Relaxed structures from a DFT study of CH3C(CH2)NCHCNC adsorbed on Ni-terminated δ-Ni2Si(100) (axes b < a < c)

They can include metastable forms and reference structures, such as a clean host or a free molecule. Learned potentials proposed many of the starting structures, and made any amorphous part.

A slab (C6H6N2Ni48Si24), relaxed in rev-vdW-DF2 with the first 32 atoms held:
86
Lattice="10.2355 0 0 -0.551 10.2207 0 0 0 25" pbc="T T F"
Ni 0.311 1.679 6
Ni 7.85 4.234 6
Ni 5.154 6.789 6
Ni 2.457 9.344 6
Ni 4.737 0.949 6.646
Ni 2.041 3.504 6.646
Ni 9.58 6.059 6.646
Ni 6.883 8.614 6.646
Si 9.008 0.055 6.872
Si 6.311 2.61 6.872
Si 3.615 5.165 6.872
Si 0.918 7.72 6.872
Si 2.542 1.332 7.232
Si -0.155 3.887 7.232
Si 7.384 6.443 7.232
Si 4.687 8.998 7.232
Ni 8.507 2.226 7.459
Ni 5.81 4.782 7.459
Ni 3.114 7.337 7.459
Ni 0.417 9.892 7.459
Ni 6.777 0.401 8.104
Ni 4.081 2.956 8.104
Ni 1.384 5.511 8.104
Ni 8.923 8.067 8.104
Ni 0.762 2.154 8.508
Ni 8.3 4.709 8.508
Ni 5.604 7.264 8.508
Ni 2.907 9.819 8.508
Ni 9.268 0.329 9.154
Ni 6.571 2.884 9.154
Ni 3.874 5.439 9.154
Ni 1.178 7.994 9.154
Si 2.32 3.77 9.31
Si 9.836 6.344 9.332
Si 7.132 8.88 9.261
Si 4.998 1.222 9.359
Si 8.741 2.485 9.752
Ni 0.102 4.154 9.826
Si 6.025 5.026 9.795
Si 3.323 7.561 9.81
Si 0.661 10.117 9.78
Ni 2.792 1.566 9.924
Ni 7.603 6.685 9.904
Ni 4.926 9.248 9.914
Ni 4.501 3.389 10.54
Ni 7.196 0.935 10.593
Ni 1.77 5.933 10.639
Ni 9.358 8.445 10.575
Ni 0.335 1.71 11.017
Ni 7.866 4.24 11.042
Ni 2.533 9.388 11.045
Ni 5.146 6.83 11.093
Ni 2.037 3.46 11.517
Ni 6.862 8.605 11.468
Ni 4.787 0.899 11.616
Ni 9.506 6.062 11.566
Si 8.992 0.034 11.865
Si -0.205 3.871 12.032
Si 2.557 1.294 12.247
Ni 5.769 4.748 12.229
Si 7.331 6.462 12.231
Ni 0.427 9.837 12.195
Si 6.264 2.521 12.301
Si 3.517 5.102 12.282
Ni 3.026 7.307 12.285
Si 4.7 8.965 12.251
Ni 8.515 2.225 12.423
Si 0.784 7.585 12.358
Ni 4.048 2.918 12.886
Ni 6.912 0.319 13.022
Ni 8.802 8.169 13.02
Ni 1.232 5.299 13.078
C 9.163 2.213 14.226
C 0.447 4.168 14.312
N 8.072 0.09 14.59
N 10.02 3.199 14.649
H 5.78 8.26 14.734
C 7.824 8.973 14.917
C 8.958 1.055 14.97
C 9.147 8.513 15.031
H -0.257 9.219 15.069
H 6.934 7.057 15.384
C 6.668 8.122 15.366
H 9.325 7.542 15.5
H 9.545 0.867 15.88
H 6.391 8.432 16.389

A slab (C6H6N2Ni48Si24), relaxed in rev-vdW-DF2 with the first 32 atoms held:
86
Lattice="10.2355 0 0 -0.551 10.2207 0 0 0 25" pbc="T T F"
Ni 0.311 1.679 6
Ni 7.85 4.234 6
Ni 5.154 6.789 6
Ni 2.457 9.344 6
Ni 4.737 0.949 6.646
Ni 2.041 3.504 6.646
Ni 9.58 6.059 6.646
Ni 6.883 8.614 6.646
Si 9.008 0.055 6.872
Si 6.311 2.61 6.872
Si 3.615 5.165 6.872
Si 0.918 7.72 6.872
Si 2.542 1.332 7.232
Si -0.155 3.887 7.232
Si 7.384 6.443 7.232
Si 4.687 8.998 7.232
Ni 8.507 2.226 7.459
Ni 5.81 4.782 7.459
Ni 3.114 7.337 7.459
Ni 0.417 9.892 7.459
Ni 6.777 0.401 8.104
Ni 4.081 2.956 8.104
Ni 1.384 5.511 8.104
Ni 8.923 8.067 8.104
Ni 0.762 2.154 8.508
Ni 8.3 4.709 8.508
Ni 5.604 7.264 8.508
Ni 2.907 9.819 8.508
Ni 9.268 0.329 9.154
Ni 6.571 2.884 9.154
Ni 3.874 5.439 9.154
Ni 1.178 7.994 9.154
Si 4.983 1.21 9.339
Si 2.282 3.769 9.342
Si 9.84 6.328 9.339
Si 7.154 8.881 9.314
Si 6.045 5.057 9.736
Si 8.754 2.469 9.778
Si 3.359 7.585 9.781
Si 0.637 10.139 9.798
Ni 0.077 4.13 9.947
Ni 7.624 6.7 9.93
Ni 4.945 9.248 9.924
Ni 2.772 1.576 9.951
Ni 4.459 3.485 10.527
Ni 1.799 5.964 10.516
Ni 7.269 0.811 10.562
Ni 9.366 8.473 10.585
Ni 7.828 4.275 11.017
Ni 2.541 9.408 11.022
Ni 0.264 1.711 11.119
Ni 5.219 6.786 11.091
Ni 6.939 8.637 11.543
Ni 4.756 0.935 11.602
Ni 2.028 3.452 11.589
Ni 9.537 5.996 11.565
Si 6.274 2.621 11.693
Si 3.537 5.128 12.124
Ni 3.091 7.326 12.207
Si 0.863 7.608 12.169
Si 4.693 8.962 12.245
Ni 0.464 9.848 12.205
Si 2.579 1.343 12.307
Si -0.192 3.84 12.292
Si 7.368 6.415 12.255
Si 9.038 0.03 12.421
Ni 8.39 2.24 12.425
Ni 5.789 4.768 12.509
Ni 1.351 5.452 12.858
Ni 6.742 0.328 12.976
Ni 4.145 3.015 12.981
Ni 8.938 7.963 13.001
C 5.681 3.581 13.983
C 7.425 1.993 14.128
N 7.885 10.079 14.263
N 6.517 2.903 14.605
C 7.598 0.781 14.838
H 6.037 8.135 14.848
C 8.106 8.759 14.771
C 9.447 8.366 14.929
H 0.008 9.113 14.934
C 6.963 8.045 15.436
H 9.647 7.436 15.465
H 7.2 6.981 15.565
H 7.132 0.567 15.804
H 6.776 8.47 16.438

A slab (C6H6N2Ni48Si24), relaxed in rev-vdW-DF2 with the first 32 atoms held:
86
Lattice="10.2355 0 0 -0.551 10.2207 0 0 0 25" pbc="T T F"
Ni 0.311 1.679 6
Ni 7.85 4.234 6
Ni 5.154 6.789 6
Ni 2.457 9.344 6
Ni 4.737 0.949 6.646
Ni 2.041 3.504 6.646
Ni 9.58 6.059 6.646
Ni 6.883 8.614 6.646
Si 9.008 0.055 6.872
Si 6.311 2.61 6.872
Si 3.615 5.165 6.872
Si 0.918 7.72 6.872
Si 2.542 1.332 7.232
Si -0.155 3.887 7.232
Si 7.384 6.443 7.232
Si 4.687 8.998 7.232
Ni 8.507 2.226 7.459
Ni 5.81 4.782 7.459
Ni 3.114 7.337 7.459
Ni 0.417 9.892 7.459
Ni 6.777 0.401 8.104
Ni 4.081 2.956 8.104
Ni 1.384 5.511 8.104
Ni 8.923 8.067 8.104
Ni 0.762 2.154 8.508
Ni 8.3 4.709 8.508
Ni 5.604 7.264 8.508
Ni 2.907 9.819 8.508
Ni 9.268 0.329 9.154
Ni 6.571 2.884 9.154
Ni 3.874 5.439 9.154
Ni 1.178 7.994 9.154
Si 2.299 3.757 9.274
Si 4.989 1.219 9.377
Si 9.825 6.334 9.362
Si 7.137 8.886 9.358
Si 0.666 10.148 9.726
Si 8.731 2.483 9.783
Si 6.048 5.021 9.779
Si 3.347 7.586 9.776
Ni 0.087 4.147 9.899
Ni 7.603 6.686 9.941
Ni 4.934 9.25 9.94
Ni 2.786 1.583 9.967
Ni 7.163 0.877 10.534
Ni 9.289 8.449 10.514
Ni 4.55 3.374 10.591
Ni 1.787 5.938 10.583
Ni 0.349 1.74 11.049
Ni 7.944 4.339 11.028
Ni 5.233 6.869 11.034
Ni 2.559 9.419 11.04
Ni 2.048 3.476 11.484
Ni 9.584 6.079 11.635
Ni 6.914 8.607 11.615
Ni 4.69 0.98 11.653
Si 3.628 5.162 11.935
Ni 0.398 9.791 11.966
Si 8.942 0.085 12.055
Ni 8.451 2.279 12.21
Si -0.118 3.885 12.212
Ni 5.867 4.807 12.206
Ni 3.144 7.344 12.208
Si 0.925 7.595 12.181
Si 6.2 2.568 12.341
Si 7.449 6.516 12.324
Si 4.704 9.031 12.283
Si 2.51 1.295 12.394
Ni 6.78 0.402 12.893
Ni 3.975 3.089 12.987
Ni 1.481 5.423 13.022
Ni 9.055 8.258 13.083
C -0.209 9.443 14.139
C 1.863 1.181 14.197
N 1.005 0.156 14.541
N 2.874 3.304 14.583
H 4.632 5.274 14.713
C 2.566 4.633 14.901
C 2.017 2.319 14.962
H 0.417 4.396 15.146
C 1.248 5.097 15.056
H 3.498 6.569 15.2
C 3.73 5.5 15.3
H 1.1 6.072 15.527
H 1.422 2.477 15.872
H 3.964 5.286 16.358

A slab (C6H6N2Ni48Si24), relaxed in rev-vdW-DF2 with the first 32 atoms held:
86
Lattice="10.2355 0 0 -0.551 10.2207 0 0 0 25" pbc="T T F"
Ni 0.311 1.679 6
Ni 7.85 4.234 6
Ni 5.154 6.789 6
Ni 2.457 9.344 6
Ni 4.737 0.949 6.646
Ni 2.041 3.504 6.646
Ni 9.58 6.059 6.646
Ni 6.883 8.614 6.646
Si 9.008 0.055 6.872
Si 6.311 2.61 6.872
Si 3.615 5.165 6.872
Si 0.918 7.72 6.872
Si 2.542 1.332 7.232
Si -0.155 3.887 7.232
Si 7.384 6.443 7.232
Si 4.687 8.998 7.232
Ni 8.507 2.226 7.459
Ni 5.81 4.782 7.459
Ni 3.114 7.337 7.459
Ni 0.417 9.892 7.459
Ni 6.777 0.401 8.104
Ni 4.081 2.956 8.104
Ni 1.384 5.511 8.104
Ni 8.923 8.067 8.104
Ni 0.762 2.154 8.508
Ni 8.3 4.709 8.508
Ni 5.604 7.264 8.508
Ni 2.907 9.819 8.508
Ni 9.268 0.329 9.154
Ni 6.571 2.884 9.154
Ni 3.874 5.439 9.154
Ni 1.178 7.994 9.154
Si 4.979 1.217 9.251
Si 7.135 8.868 9.336
Si 2.29 3.787 9.353
Si 9.84 6.318 9.362
Si 8.753 2.489 9.746
Si 0.672 10.148 9.738
Si 6.042 5.034 9.793
Si 3.35 7.581 9.797
Ni 2.771 1.595 9.901
Ni 4.925 9.248 9.903
Ni 0.082 4.138 9.96
Ni 7.628 6.696 9.956
Ni 7.172 0.884 10.547
Ni 1.826 5.938 10.532
Ni 9.434 8.488 10.546
Ni 4.438 3.44 10.586
Ni 0.326 1.682 11.039
Ni 5.241 6.876 11.035
Ni 7.91 4.216 11.066
Ni 2.415 9.372 11.099
Ni 4.707 0.932 11.448
Ni 2.016 3.461 11.598
Ni 9.539 6.062 11.614
Ni 6.869 8.665 11.61
Si 9.009 0.058 11.72
Si 6.267 2.614 11.923
Si 2.519 1.306 12.214
Ni 5.79 4.804 12.223
Ni 3.135 7.281 12.215
Si 0.905 7.647 12.157
Si 4.66 9.024 12.238
Si -0.187 3.854 12.294
Si 3.54 5.047 12.328
Si 7.391 6.503 12.311
Ni 8.48 2.167 12.482
Ni 0.396 9.886 12.521
Ni 1.342 5.475 12.881
Ni 6.667 0.507 13.008
Ni 4.106 2.839 13.005
Ni 8.969 8.165 12.996
C 9.43 9.731 13.979
C 8.338 1.203 14.192
H 3.705 0.657 14.544
N 9.295 0.344 14.613
N 6.15 1.601 14.58
C 3.742 1.739 14.7
C 5.006 2.336 14.912
C 7.356 1.767 15.087
H 2.88 2.168 15.214
H 5.995 4.182 15.463
C 5.181 3.53 15.814
H 4.255 4.118 15.851
H 7.57 2.28 16.035
H 5.419 3.205 16.843

A slab (C6H6N2Ni48Si24), relaxed in rev-vdW-DF2 with the first 32 atoms held:
86
Lattice="10.2355 0 0 -0.551 10.2207 0 0 0 25" pbc="T T F"
Ni 0.311 1.679 6
Ni 7.85 4.234 6
Ni 5.154 6.789 6
Ni 2.457 9.344 6
Ni 4.737 0.949 6.646
Ni 2.041 3.504 6.646
Ni 9.58 6.059 6.646
Ni 6.883 8.614 6.646
Si 9.008 0.055 6.872
Si 6.311 2.61 6.872
Si 3.615 5.165 6.872
Si 0.918 7.72 6.872
Si 2.542 1.332 7.232
Si -0.155 3.887 7.232
Si 7.384 6.443 7.232
Si 4.687 8.998 7.232
Ni 8.507 2.226 7.459
Ni 5.81 4.782 7.459
Ni 3.114 7.337 7.459
Ni 0.417 9.892 7.459
Ni 6.777 0.401 8.104
Ni 4.081 2.956 8.104
Ni 1.384 5.511 8.104
Ni 8.923 8.067 8.104
Ni 0.762 2.154 8.508
Ni 8.3 4.709 8.508
Ni 5.604 7.264 8.508
Ni 2.907 9.819 8.508
Ni 9.268 0.329 9.154
Ni 6.571 2.884 9.154
Ni 3.874 5.439 9.154
Ni 1.178 7.994 9.154
Si 2.301 3.766 9.325
Si 9.824 6.321 9.285
Si 7.122 8.892 9.348
Si 5.004 1.214 9.367
Si 3.363 7.596 9.744
Si 8.735 2.47 9.781
Si 6.028 5.038 9.794
Si 0.656 10.145 9.775
Ni 2.787 1.585 9.924
Ni 0.087 4.138 9.904
Ni 7.6 6.692 9.92
Ni 4.933 9.242 9.985
Ni 4.514 3.39 10.531
Ni 1.892 5.939 10.531
Ni 9.266 8.538 10.539
Ni 7.19 0.844 10.6
Ni 0.369 1.741 11.026
Ni 7.877 4.276 11.04
Ni 2.539 9.382 11.03
Ni 5.093 6.865 11.122
Ni 9.52 6.018 11.504
Ni 4.754 0.884 11.611
Ni 2.032 3.503 11.565
Ni 6.888 8.606 11.619
Si 0.851 7.671 11.745
Si 8.981 0.003 12.188
Ni 8.515 2.23 12.207
Si 6.264 2.566 12.204
Si -0.16 3.873 12.238
Ni 5.795 4.779 12.221
Si 3.554 5.135 12.227
Ni 0.423 9.891 12.175
Si 2.56 1.336 12.256
Si 7.367 6.465 12.256
Ni 2.956 7.331 12.423
Si 4.711 8.911 12.401
Ni 4.058 2.957 12.863
Ni 1.291 5.492 12.861
Ni 6.874 0.444 13.023
Ni 9.062 8.032 12.978
C 2.499 7.985 14.183
N 4.629 8.982 14.214
C 0.06 7.965 14.319
N 1.219 7.979 14.68
H 5.233 1.379 14.803
C 5.739 9.712 14.783
C 6.195 0.876 14.929
C 3.485 8.677 14.871
H 7.024 7.978 14.974
H 6.952 1.407 15.511
C 6.739 8.877 15.536
H 7.647 9.452 15.762
H 3.347 9.055 15.891
H 6.285 8.553 16.49
